Relaxed surfaces of La6Sr21O26 (I4/mmm)

Miller indices refer to the conventional cell with roughly a = 10.9 Å, c = 15.5 Å. A slab's termination, or an adsorbate's site, needn't be the most stable one. Unless it was free, the lattice is the bulk crystal's, which may come from another functional.

A (001) slab (12 La, 52 O and 42 Sr atoms), relaxed in r2SCAN:
106
Lattice="10.9502 0 0 0 10.9502 0 0 0 28.7954" pbc="T T F"
La 0 0 7.656
Sr 3.632 0 7.815
Sr 7.319 0 7.815
Sr 0 3.632 7.815
Sr 3.677 3.677 7.795
Sr 7.274 3.677 7.795
Sr 0 7.319 7.815
Sr 3.677 7.274 7.795
Sr 7.274 7.274 7.795
O 1.71 1.71 8.035
O 9.24 1.71 8.035
O 5.475 5.475 8.046
O 1.71 9.24 8.035
O 9.24 9.24 8.035
O 5.475 1.853 8.184
O 1.853 5.475 8.184
O 9.097 5.475 8.184
O 5.475 9.097 8.184
O 3.733 0 10.468
O 7.217 0 10.468
La 5.475 1.836 10.51
Sr 1.851 1.851 10.487
Sr 9.099 1.851 10.487
O 3.642 3.642 10.461
O 7.308 3.642 10.461
O 0 3.733 10.468
La 1.836 5.475 10.51
Sr 5.475 5.475 10.502
La 9.114 5.475 10.51
O 0 7.217 10.468
O 3.642 7.308 10.461
O 7.308 7.308 10.461
Sr 1.851 9.099 10.487
La 5.475 9.114 10.51
Sr 9.099 9.099 10.487
Sr 3.642 0 13.119
Sr 7.308 0 13.119
O 1.779 1.779 13.127
O 5.475 1.825 13.056
O 9.172 1.779 13.127
Sr 0 3.642 13.119
Sr 3.637 3.637 13.099
Sr 7.314 3.637 13.099
O 1.825 5.475 13.056
O 5.475 5.475 13.133
O 9.125 5.475 13.056
Sr 0 7.308 13.119
Sr 3.637 7.314 13.099
Sr 7.314 7.314 13.099
O 5.475 9.125 13.056
O 1.779 9.172 13.127
O 9.172 9.172 13.127
La 0 0 13.217
La 5.475 5.475 15.578
O 0 0 15.662
O 3.65 0 15.739
O 7.3 0 15.739
Sr 1.838 1.838 15.697
Sr 5.475 1.833 15.676
Sr 9.112 1.838 15.697
O 0 3.65 15.739
O 3.696 3.696 15.669
O 7.254 3.696 15.669
Sr 1.833 5.475 15.676
Sr 9.117 5.475 15.676
O 0 7.3 15.739
O 3.696 7.254 15.669
O 7.254 7.254 15.669
Sr 1.838 9.112 15.697
Sr 5.475 9.117 15.676
Sr 9.112 9.112 15.697
Sr 0 0 18.294
La 3.639 0 18.285
La 7.312 0 18.285
O 5.475 1.742 18.327
O 1.833 1.833 18.334
O 9.117 1.833 18.334
La 0 3.639 18.285
Sr 3.624 3.624 18.309
Sr 7.326 3.624 18.309
O 1.742 5.475 18.327
O 9.208 5.475 18.327
La 0 7.312 18.285
Sr 3.624 7.326 18.309
Sr 7.326 7.326 18.309
O 1.833 9.117 18.334
O 9.117 9.117 18.334
O 5.475 9.208 18.327
O 3.622 0 20.612
O 7.328 0 20.612
O 0 3.622 20.612
O 0 7.328 20.612
O 0 0 20.75
O 3.765 3.765 20.76
O 7.185 3.765 20.76
O 3.765 7.185 20.76
O 7.185 7.185 20.76
Sr 1.798 1.798 21.001
Sr 5.475 1.843 20.981
Sr 9.152 1.798 21.001
Sr 1.843 5.475 20.981
Sr 9.107 5.475 20.981
Sr 5.475 9.107 20.981
Sr 1.798 9.152 21.001
Sr 9.152 9.152 21.001
La 5.475 5.475 21.139

A (110) slab (12 La, 52 O and 42 Sr atoms), relaxed in r2SCAN:
106
Lattice="10.9647 0 0 -0.0289 10.9646 0 0 0 28.6487" pbc="T T F"
Sr 0 0 7.566
Sr 7.284 3.671 7.732
Sr 3.652 7.293 7.732
Sr 3.662 -0.001 7.77
Sr 7.303 0.001 7.77
La 3.634 3.644 7.842
Sr -0.01 3.662 7.77
Sr -0.018 7.303 7.77
La 7.301 7.321 7.842
O 1.934 1.939 7.958
O 5.368 1.921 8.003
O 1.907 5.373 8.003
O 5.468 5.482 7.991
O 9.029 5.591 8.003
O 5.567 9.043 8.003
O 9.002 9.026 7.958
O 9.146 1.813 8.096
O 1.789 9.151 8.096
O 3.649 3.658 10.292
O 7.287 7.306 10.292
O 7.344 0.075 10.387
Sr 1.845 1.85 10.443
La 9.059 1.901 10.427
O 7.339 3.616 10.416
O 10.88 3.621 10.387
O 0.056 7.344 10.387
O 3.597 7.348 10.416
La 1.877 9.064 10.427
Sr 9.09 9.114 10.443
O 3.592 10.89 10.387
Sr 5.456 1.817 10.454
Sr 1.802 5.46 10.454
Sr 5.468 5.482 10.459
Sr 9.134 5.504 10.454
Sr 5.48 9.148 10.454
Sr 7.308 0.006 13.035
O 9.114 1.846 12.983
O 5.432 1.869 13.037
Sr 10.949 3.656 13.035
O 1.854 5.437 13.037
O 5.468 5.482 13.022
O 9.082 5.528 13.037
Sr -0.014 7.308 13.035
O 1.822 9.119 12.983
O 5.504 9.096 13.037
Sr 3.627 10.959 13.035
Sr 0 0 13.1
O 1.843 1.847 13.059
La 3.635 3.644 13.064
Sr 7.288 3.667 13.056
Sr 3.648 7.298 13.056
La 7.301 7.32 13.064
O 9.093 9.117 13.059
Sr 5.468 5.482 15.549
O 0 0 15.627
O 3.614 0.046 15.611
La 1.833 1.838 15.584
Sr 5.483 1.826 15.613
Sr 9.144 1.815 15.592
O 0.036 3.614 15.611
O 3.625 3.635 15.589
Sr 1.812 5.488 15.613
Sr 9.124 5.477 15.613
O 7.31 7.33 15.589
O 10.899 7.351 15.611
Sr 1.791 9.149 15.592
Sr 5.453 9.139 15.613
La 9.103 9.127 15.584
O 7.322 10.919 15.611
O 7.318 3.637 15.666
O 3.617 7.328 15.666
Sr 0 0 18.19
Sr 3.666 0.022 18.195
O 9.094 1.866 18.233
Sr 3.623 3.632 18.206
La 7.373 3.582 18.222
Sr 0.012 3.666 18.195
Sr 7.313 7.333 18.206
Sr 10.924 7.299 18.195
La 3.562 7.383 18.222
O 1.842 9.099 18.233
Sr 7.27 10.943 18.195
O 5.552 1.861 18.262
O 9.089 5.407 18.262
O 1.847 5.557 18.262
O 5.383 9.103 18.262
O 1.819 1.824 18.357
O 9.116 9.141 18.357
O 3.561 0.109 20.646
O 0.099 3.561 20.646
O 7.286 3.669 20.553
O 3.65 7.296 20.553
O 10.836 7.403 20.646
O 7.375 10.856 20.646
O 0 0 20.658
O 3.534 3.544 20.69
O 7.401 7.421 20.69
La 1.834 1.838 20.807
La 9.102 9.126 20.807
Sr 5.478 1.821 20.879
Sr 9.149 1.811 20.917
Sr 1.806 5.483 20.879
Sr 9.129 5.482 20.879
Sr 5.457 9.144 20.879
Sr 1.787 9.154 20.917
Sr 5.468 5.482 21.083

A (103) slab (18 La, 78 O and 63 Sr atoms), relaxed in r2SCAN with the first 79 atoms held:
159
Lattice="10.9502 0 0 -5.4751 18.1676 0 0 0 31.2588" pbc="T T F"
Sr 0 2.224 12.499
Sr 3.638 2.246 12.517
Sr 7.312 2.246 12.517
Sr -1.862 8.318 12.494
Sr 1.862 8.318 12.494
La 5.475 8.289 12.508
Sr -3.638 14.346 12.493
Sr 0 14.346 12.52
Sr 3.638 14.346 12.493
O -1.823 12.666 13.236
O 1.823 12.666 13.236
O 1.823 0.604 13.343
O 5.475 0.561 13.251
O 9.127 0.604 13.343
O 3.722 6.635 13.29
O 7.229 6.635 13.29
O 5.475 12.709 13.329
Sr 1.862 4.952 14.085
La 5.475 4.981 14.072
Sr 9.088 4.952 14.085
Sr 0 11.046 14.08
Sr 3.638 11.024 14.063
Sr 7.312 11.024 14.063
Sr -1.837 17.091 14.087
Sr 1.837 17.091 14.087
Sr 5.475 17.092 14.059
O 3.65 3.335 14.85
O 7.3 3.335 14.85
O 5.475 9.364 14.797
O 0 3.27 14.88
O -1.773 9.353 14.891
O 1.773 9.353 14.891
O -3.702 15.39 14.853
O 3.702 15.39 14.853
O 0 15.47 14.904
La 5.475 13.75 15.532
La 1.83 1.685 15.629
Sr 5.475 1.685 15.629
La 9.12 1.685 15.629
Sr 3.65 7.746 15.64
Sr 7.3 7.746 15.64
Sr -1.825 13.792 15.619
Sr 1.825 13.792 15.619
La 0 7.787 15.727
O 3.65 0.035 16.409
O 7.3 0.035 16.409
O 0 0.1 16.379
O -1.773 6.147 16.406
O 1.773 6.147 16.406
O 5.475 6.067 16.355
O 3.702 12.185 16.368
O 7.248 12.185 16.368
O 0 12.174 16.462
Sr 0 4.446 17.2
Sr 3.638 4.446 17.172
Sr 7.312 4.446 17.172
Sr -1.837 10.513 17.196
Sr 1.837 10.513 17.196
Sr 5.475 10.492 17.179
Sr -3.613 16.586 17.173
La 0 16.557 17.187
Sr 3.613 16.586 17.173
O 1.823 2.765 17.916
O 9.127 2.765 17.916
O 0 8.828 17.93
O 5.475 2.809 18.008
O 3.652 8.872 18.023
O 7.298 8.872 18.023
O -1.754 14.902 17.969
O 1.754 14.902 17.969
Sr 3.638 1.124 18.742
Sr 7.312 1.124 18.742
Sr 5.475 7.191 18.738
Sr 0 1.146 18.76
Sr -1.837 7.191 18.766
Sr 1.837 7.191 18.766
Sr -3.613 13.219 18.765
La 0 13.248 18.751
Sr 3.613 13.219 18.765
Sr 0 11.188 7.451
La 5.475 17.321 7.777
O -4.015 15.937 8.787
O 4.015 15.937 8.787
Sr 1.963 2.282 9.002
Sr 8.987 2.282 9.002
O -1.627 10.194 8.972
O 1.627 10.194 8.972
Sr 3.512 8.621 9.127
Sr 7.438 8.621 9.127
La 5.475 14.118 9.117
Sr -1.879 14.796 9.228
Sr 1.879 14.796 9.228
O 0 3.514 9.36
Sr 0 8.463 9.444
O 0 0.477 9.595
O -3.652 13.194 10.325
O 3.652 13.194 10.325
O -1.843 7.076 10.367
O 1.843 7.076 10.367
O 5.475 7.311 10.434
O 0 13.059 10.351
O 3.511 0.932 10.463
O 7.439 0.932 10.463
La 0 5.226 10.679
La -1.835 11.533 10.813
La 1.835 11.533 10.813
La 0 17.938 10.767
Sr 3.672 5.481 10.874
Sr 7.278 5.481 10.874
Sr -3.667 17.409 10.911
Sr 3.667 17.409 10.911
Sr 5.475 11.464 11.013
O -1.8 15.96 11.689
O 1.8 15.96 11.689
O 1.819 3.938 11.847
O 9.131 3.938 11.847
O 3.639 9.941 11.773
O 7.311 9.941 11.773
O 0 10.009 11.763
O 5.475 15.938 11.912
O 5.475 4.032 12.034
O 0 17.494 19.232
O 0 5.528 19.29
O 5.475 11.614 19.425
O 3.679 5.562 19.545
O 7.271 5.562 19.545
O -1.829 11.633 19.491
O 1.829 11.633 19.491
O -3.636 17.647 19.567
O 3.636 17.647 19.567
Sr 1.752 4.045 20.3
Sr 9.198 4.045 20.3
La 3.65 10.069 20.39
La 7.3 10.069 20.39
Sr -1.791 16.053 20.393
Sr 1.791 16.053 20.393
La 5.475 3.666 20.481
Sr 0 9.671 20.627
La 5.475 16.267 20.626
O 3.55 2.447 20.74
O 7.4 2.447 20.74
O -2.109 8.443 20.84
O 2.109 8.443 20.84
O 0 14.267 20.804
O 0 2.358 20.881
O 5.475 8.466 20.913
O -3.634 14.47 20.893
O 3.634 14.47 20.893
Sr 5.475 13.105 21.872
Sr 1.824 1.073 21.976
Sr 9.126 1.073 21.976
Sr 3.572 6.965 22.003
Sr 7.378 6.965 22.003
Sr -1.946 12.913 22.093
Sr 1.946 12.913 22.093
O 5.475 17.752 22.187
O 3.847 11.378 22.304
O 7.103 11.378 22.304
Sr 5.475 10.403 23.816

A (111) slab (18 La, 78 O and 63 Sr atoms), relaxed in r2SCAN with the first 53 atoms held:
159
Lattice="15.4859 0 0 -7.743 17.3504 0 0 0 27.3396" pbc="T T F"
O 5.161 3.415 12.487
O 10.325 3.415 12.487
Sr 2.581 3.478 12.52
Sr 7.743 3.463 12.493
Sr 12.905 3.478 12.52
La 5.165 9.253 12.512
O 7.743 9.251 12.515
La 10.32 9.253 12.512
La 7.743 14.938 12.467
O -5.236 15.016 12.506
Sr -2.598 15.047 12.521
O 0 14.996 12.496
Sr 2.598 15.047 12.521
O 5.236 15.016 12.506
O 0 3.453 12.59
O -2.632 9.229 12.56
Sr 0 9.228 12.561
O 2.632 9.229 12.56
O 5.161 11.513 13.645
O 10.325 11.513 13.645
O 0 11.619 13.613
Sr 2.633 0 13.67
O 5.162 0 13.67
Sr 7.743 0 13.67
O 10.324 0 13.67
Sr 12.853 0 13.67
O 7.743 5.732 13.727
O -2.582 5.837 13.695
Sr 0 5.803 13.66
O 2.582 5.837 13.695
Sr 5.162 5.773 13.665
Sr 10.324 5.773 13.665
Sr 7.743 11.547 13.679
Sr -2.581 11.577 13.675
Sr 2.581 11.577 13.675
O 7.743 13.897 14.749
O 2.507 2.335 14.834
Sr 5.145 2.304 14.819
Sr 10.341 2.304 14.819
O 12.979 2.335 14.834
O 7.743 2.354 14.844
La -2.578 8.098 14.828
O 0 8.099 14.825
La 2.578 8.098 14.828
O 5.111 8.122 14.779
Sr 7.743 8.122 14.778
O 10.374 8.122 14.779
Sr -5.162 13.872 14.819
Sr 0 13.887 14.846
Sr 5.162 13.872 14.819
La 0 2.413 14.873
O -2.582 13.935 14.852
O 2.582 13.935 14.852
Sr 2.726 6.034 7.712
Sr 12.76 6.034 7.712
La 7.743 6.129 7.886
Sr -2.5 17.324 7.945
Sr 2.5 17.324 7.945
Sr 7.743 17.245 8.014
O 0 6.201 8.121
O 7.743 0.139 8.194
O 2.524 0.226 8.245
O 12.962 0.226 8.245
O 5.359 6.176 8.172
O 10.127 6.176 8.172
Sr 7.743 2.353 8.899
La 2.571 2.307 8.95
La 12.915 2.307 8.95
La 0 8.163 8.977
Sr 5.149 8.37 8.954
Sr 10.337 8.37 8.954
O 0 2.176 9.144
O 7.743 8.107 9.125
O -2.509 8.153 9.131
O 2.509 8.153 9.131
O 5.063 2.162 9.229
O 10.423 2.162 9.229
O 7.743 4.787 9.943
Sr 0 4.662 9.987
Sr 5.162 4.685 10.04
Sr 10.324 4.685 10.04
Sr 7.743 10.643 10.04
Sr -2.661 10.654 9.951
Sr 2.661 10.654 9.951
O 2.588 4.635 10.078
O 12.898 4.635 10.078
Sr 0 16.189 10.136
Sr -5.137 16.166 10.153
Sr 5.137 16.166 10.153
O -2.57 16.484 10.332
O 2.57 16.484 10.332
O 7.743 16.322 10.414
O 5.185 10.374 10.482
O 10.301 10.374 10.482
O 0 7.051 11.186
O 2.649 1.248 11.315
O 12.837 1.248 11.315
Sr -2.59 6.965 11.286
Sr 2.59 6.965 11.286
Sr 7.743 6.978 11.326
Sr -5.133 12.694 11.32
Sr 5.133 12.694 11.32
Sr 0 1.216 11.36
La 5.185 1.205 11.381
O 7.743 1.222 11.361
La 10.301 1.205 11.381
O 5.167 7.076 11.392
O 10.319 7.076 11.392
O -2.431 12.653 11.514
O 2.431 12.653 11.514
O 7.743 12.719 11.534
La 0 12.755 11.464
O 0 4.628 15.734
O 5.325 4.72 15.819
O 10.161 4.72 15.819
O -2.567 10.411 15.807
O 2.567 10.411 15.807
O 7.743 10.507 15.835
La 7.743 4.578 15.903
O 0 16.166 15.93
Sr 2.579 4.579 15.956
Sr 12.907 4.579 15.956
La -2.544 16.1 15.97
La 2.544 16.1 15.97
Sr 7.743 16.09 16
Sr 0 10.425 16.126
Sr 5.215 10.363 16.121
Sr 10.271 10.363 16.121
O -5.084 16.083 16.06
O 5.084 16.083 16.06
O -2.519 6.8 16.728
O 2.519 6.8 16.728
O 0 0.974 16.947
O 5.171 0.787 17.043
O 10.315 0.787 17.043
O 0 12.737 16.964
O -5.183 12.811 17.007
O 5.183 12.811 17.007
Sr 2.607 1.107 17.224
Sr 7.743 1.08 17.226
Sr 12.879 1.107 17.224
Sr -2.571 12.528 17.235
Sr 2.571 12.528 17.235
Sr 7.743 12.549 17.222
Sr 0 6.627 17.29
Sr 4.804 6.459 17.571
Sr 10.682 6.459 17.571
O -2.681 15.024 18.105
O 2.681 15.024 18.105
O 7.743 15.007 18.184
La -5.167 14.869 18.349
La 5.167 14.869 18.349
Sr 0 14.763 18.459
O -5.232 16.964 19.084
O 0 17.031 19.129
O 5.232 16.964 19.084
Sr 7.743 17.329 19.312
Sr -2.487 17.261 19.381
Sr 2.487 17.261 19.381
